Relaxed structures from a DFT study of one Ir atom on free-standing monolayer 1H-WSe2 with two neighbouring empty Se columns

They can include metastable forms and reference structures, such as a clean host or a free molecule. Learned potentials proposed many of the starting structures, and made any amorphous part.

A slab (IrSe50W27, net moment 3 μB), relaxed in r2SCAN+rVV10:
78
Lattice="14.8463 8.5715 0 -14.8463 8.5715 0 0 0 17" pbc="T T F"
Se 12.364 7.204 6.633
Se 10.731 10.075 6.84
Se 4.085 4.22 6.936
Se -5.789 4.317 6.917
Se -2.483 4.276 6.873
Se -10.737 7.128 6.931
Se -0.819 7.093 6.916
Se 2.459 7.061 6.923
Se 5.767 7.113 6.913
Se -7.419 7.157 6.927
Se -4.122 7.155 6.905
Se 9.063 7.162 6.862
Se -9.107 9.983 6.948
Se -5.761 10.02 6.915
Se -2.451 10.001 6.898
Se 0.85 9.97 6.918
Se 4.13 9.957 6.918
Se 7.414 10.007 6.902
Se -7.417 12.853 6.908
Se -4.059 12.897 6.895
Se -0.746 12.901 6.877
Se 2.511 12.856 6.905
Se 0.755 4.086 6.95
Se -12.557 9.865 6.986
Se 5.759 12.861 6.954
W 13.582 8.877 8.052
W -2.483 2.414 8.544
W 9.112 5.273 8.54
W 10.749 8.154 8.464
W -2.365 13.921 8.501
W 0.568 2.191 8.614
W 2.429 5.15 8.595
W -0.849 5.165 8.577
W 5.767 5.21 8.577
W -7.419 5.254 8.596
W -4.125 5.256 8.578
W 4.116 8.047 8.582
W -9.054 8.079 8.615
W -5.754 8.112 8.582
W -2.466 8.087 8.568
W 0.825 8.053 8.575
W 7.439 8.093 8.56
W -10.776 10.906 8.61
W 2.5 10.92 8.586
W 5.771 10.924 8.589
W -7.419 10.958 8.579
W -4.086 10.984 8.559
W -0.804 10.957 8.559
W 9.065 10.974 8.562
W 0.896 13.683 8.621
W 4.112 13.815 8.63
W -12.232 8.039 8.707
Ir 0.396 15.978 9.086
Se 12.674 7.432 10.022
Se 0.738 4.133 10.249
Se 4.106 4.248 10.25
Se -5.768 4.294 10.243
Se -0.827 7.098 10.231
Se 2.455 7.076 10.244
Se 5.793 7.118 10.233
Se -4.108 7.155 10.246
Se 9.154 7.178 10.191
Se -5.741 10.039 10.234
Se -2.452 10.009 10.223
Se 0.828 9.971 10.23
Se 7.441 9.989 10.238
Se 10.755 10.017 10.204
Se -7.382 12.877 10.223
Se -0.808 12.883 10.236
Se -4.026 12.951 10.176
Se 2.354 1.38 10.3
Se -2.478 4.262 10.27
Se -7.384 7.156 10.269
Se 4.13 9.948 10.254
Se -9.075 10.009 10.255
Se 2.483 12.824 10.311
Se 5.787 12.834 10.257
Se -10.668 7.116 10.367

A slab (IrSe50W27, net moment 3 μB), relaxed in r2SCAN+rVV10:
78
Lattice="14.8463 8.5715 0 -14.8463 8.5715 0 0 0 17" pbc="T T F"
Se -2.468 4.434 6.706
Se 4.06 4.223 6.848
Se -5.778 4.301 6.816
Se 7.438 4.315 6.838
Se -10.853 7.134 6.795
Se 2.476 7.094 6.84
Se 5.816 7.135 6.849
Se -7.48 7.167 6.808
Se -4.153 7.223 6.799
Se -0.81 7.166 6.834
Se -9.169 10.001 6.827
Se -2.454 10.04 6.813
Se 0.857 9.99 6.827
Se 4.149 9.981 6.832
Se 7.493 10.006 6.847
Se -5.797 10.052 6.815
Se -4.042 12.915 6.834
Se -0.708 12.893 6.826
Se 2.467 12.881 6.795
Se 5.761 12.852 6.826
Se -2.178 15.802 6.828
Se 2.147 1.272 6.894
Se 0.727 4.157 6.866
Se 9.217 7.196 6.871
Se 10.873 10.032 6.867
W -2.449 2.683 8.459
W -0.865 5.248 8.497
W 2.411 5.177 8.502
W 5.754 5.215 8.494
W -7.438 5.259 8.474
W -4.138 5.317 8.455
W -12.576 7.851 8.468
W -9.156 8.091 8.474
W -5.817 8.139 8.468
W -2.483 8.137 8.477
W 0.845 8.093 8.496
W 4.139 8.074 8.498
W 7.499 8.101 8.509
W -10.86 10.871 8.489
W 5.8 10.944 8.492
W -7.467 10.965 8.478
W -4.107 10.986 8.478
W -0.785 10.958 8.489
W 2.497 10.953 8.489
W 9.151 10.983 8.496
W -5.711 13.841 8.498
W 4.083 13.814 8.482
W -2.332 13.856 8.482
W 0.909 13.89 8.494
W -0.332 16.2 8.477
W 0.529 2.311 8.591
W 10.9 8.108 8.562
Ir -1.39 0.909 9.667
Se 4.068 4.213 10.141
Se -5.769 4.332 10.131
Se 7.435 4.296 10.141
Se -7.475 7.171 10.132
Se -4.161 7.211 10.133
Se -0.83 7.175 10.15
Se -12.616 9.819 10.132
Se -9.157 9.993 10.129
Se -5.797 10.04 10.132
Se -2.463 10.033 10.148
Se -4.04 12.895 10.135
Se 5.767 12.866 10.138
Se 0.742 4.198 10.189
Se -2.525 4.416 10.197
Se -10.852 7.136 10.157
Se 2.477 7.101 10.158
Se 5.806 7.128 10.151
Se 9.174 7.163 10.174
Se 0.855 9.996 10.156
Se 4.147 9.99 10.156
Se 7.485 10.018 10.155
Se 10.855 10.047 10.234
Se -0.711 12.889 10.156
Se 2.469 12.888 10.177
Se -2.201 15.707 10.294

A slab (IrSe50W27, net moment 3 μB), relaxed in r2SCAN+rVV10:
78
Lattice="14.8463 8.5715 0 -14.8463 8.5715 0 0 0 17" pbc="T T F"
Se 0.82 4.345 6.633
Se -2.508 4.31 6.689
Se 4.121 4.279 6.744
Se -4.175 7.174 6.745
Se -0.848 7.165 6.743
Se 2.496 7.169 6.731
Se -12.483 9.92 6.7
Se 2.443 12.865 6.73
Se -5.806 4.302 6.77
Se 7.452 4.311 6.777
Se -10.907 7.144 6.751
Se -7.5 7.159 6.756
Se 5.815 7.151 6.766
Se 9.194 7.18 6.825
Se -9.124 10.003 6.75
Se -5.795 10.029 6.766
Se -2.484 10.021 6.762
Se 0.826 10.001 6.757
Se 4.134 10.007 6.754
Se 7.433 10.014 6.777
Se 10.745 10.001 6.764
Se -4.062 12.909 6.809
Se -0.803 12.877 6.796
Se 5.725 12.877 6.769
Se -2.082 15.83 6.978
Ir -0.822 0.924 7.915
W 0.836 2.528 8.292
W 4.048 2.357 8.389
W -2.557 2.506 8.38
W -0.835 5.224 8.37
W 5.771 5.238 8.421
W -7.469 5.259 8.425
W -4.148 5.277 8.414
W 2.461 5.262 8.384
W -12.674 7.967 8.386
W -9.181 8.099 8.405
W -5.828 8.112 8.418
W -2.51 8.107 8.411
W 0.832 8.09 8.403
W 4.139 8.103 8.417
W 7.461 8.112 8.441
W -0.819 10.934 8.438
W 2.48 10.942 8.422
W -7.46 10.96 8.423
W -4.127 10.966 8.439
W 5.762 10.963 8.432
W 9.078 10.968 8.441
W 4.04 13.825 8.423
W 10.865 8.134 8.499
W -5.733 13.825 8.46
W -2.419 13.803 8.536
W 0.841 13.785 8.456
W -0.377 15.894 8.947
Se 2.256 1.335 10.013
Se -0.838 7.128 10.046
Se -10.939 7.182 10.05
Se -5.796 4.322 10.082
Se -2.466 4.318 10.095
Se 0.795 4.278 10.068
Se 4.083 4.264 10.052
Se 7.414 4.292 10.092
Se 2.48 7.138 10.073
Se 5.788 7.143 10.086
Se -7.511 7.17 10.077
Se -4.167 7.169 10.082
Se 9.131 7.178 10.105
Se -9.158 9.999 10.064
Se -5.812 10.009 10.087
Se -2.482 9.988 10.098
Se 0.836 9.971 10.083
Se 4.127 9.995 10.095
Se 7.426 10.019 10.102
Se 10.79 10.046 10.124
Se -4.121 12.838 10.137
Se 2.453 12.854 10.128
Se 5.725 12.886 10.084
Se -0.764 12.827 10.16
Se -2.435 15.675 10.367
